Relaxed structures from a DFT study of a (001) superlattice of anatase TiO2 and HfO2; 2 and 2 cation planes in turn, stress-free

They can include metastable forms, forms that only their symmetry keeps from distorting, and reference structures, such as a clean host or a free molecule. Many lattices were held, and may come from another functional. Learned potentials proposed many of the starting structures, and made any amorphous part.

A crystal, started in the anatase structure (HfTiO4), loosely relaxed in PBEsol with the lattice free:
{"group": "Pm", "cell": {"a": 3.896, "b": 3.869, "c": 10.051, "beta": 91.55}, "sites": [["Hf", "1a", 0.478, 0, 0.5096], ["Hf", "1b", 0.5282, 0.5, 0.239], ["O", "1a", 0.0042, 0, 0.954], ["O", "1a", 0.4952, 0, 0.7223], ["O", "1a", 0.5641, 0, 0.2984], ["O", "1a", 0.9805, 0, 0.5646], ["O", "1b", 0.0267, 0.5, 0.1837], ["O", "1b", 0.4427, 0.5, 0.4501], ["O", "1b", 0.517, 0.5, 0.0262], ["O", "1b", 0.9921, 0.5, 0.7943], ["Ti", "1a", 0.968, 0, 0.7606], ["Ti", "1b", 0.9834, 0.5, 0.9878]]}

A crystal, started in the anatase structure (HfTiO4), relaxed in PBEsol with the lattice free:
{"group": "P2_1/m", "cell": {"a": 3.912, "b": 3.867, "c": 10.019, "beta": 91.83}, "sites": [["Hf", "2e", 0.4775, 0.25, 0.1358], ["O", "2e", 0.0043, 0.25, 0.5805], ["O", "2e", 0.0206, 0.75, 0.8094], ["O", "2e", 0.4404, 0.75, 0.0761], ["O", "2e", 0.4896, 0.25, 0.3489], ["Ti", "2e", 0.0321, 0.25, 0.387]]}

A crystal, started in the anatase structure (HfTiO4), relaxed in r2SCAN+rVV10 with the lattice free:
{"group": "P2_1/m", "cell": {"a": 3.911, "b": 3.868, "c": 10.004, "beta": 92.07}, "sites": [["Hf", "2e", 0.4758, 0.25, 0.1356], ["O", "2e", 0.0044, 0.25, 0.5807], ["O", "2e", 0.022, 0.75, 0.8099], ["O", "2e", 0.4382, 0.75, 0.0764], ["O", "2e", 0.4897, 0.25, 0.349], ["Ti", "2e", 0.0311, 0.25, 0.3867]]}

A crystal, started in the anatase structure (HfTiO4), relaxed in LDA with the lattice free:
{"group": "P2_1/m", "cell": {"a": 3.869, "b": 3.823, "c": 9.981, "beta": 92.5}, "sites": [["Hf", "2e", 0.4675, 0.25, 0.1353], ["O", "2e", 0.0065, 0.25, 0.5804], ["O", "2e", 0.0289, 0.75, 0.8085], ["O", "2e", 0.4185, 0.75, 0.0734], ["O", "2e", 0.4875, 0.25, 0.3482], ["Ti", "2e", 0.0238, 0.25, 0.3866]]}
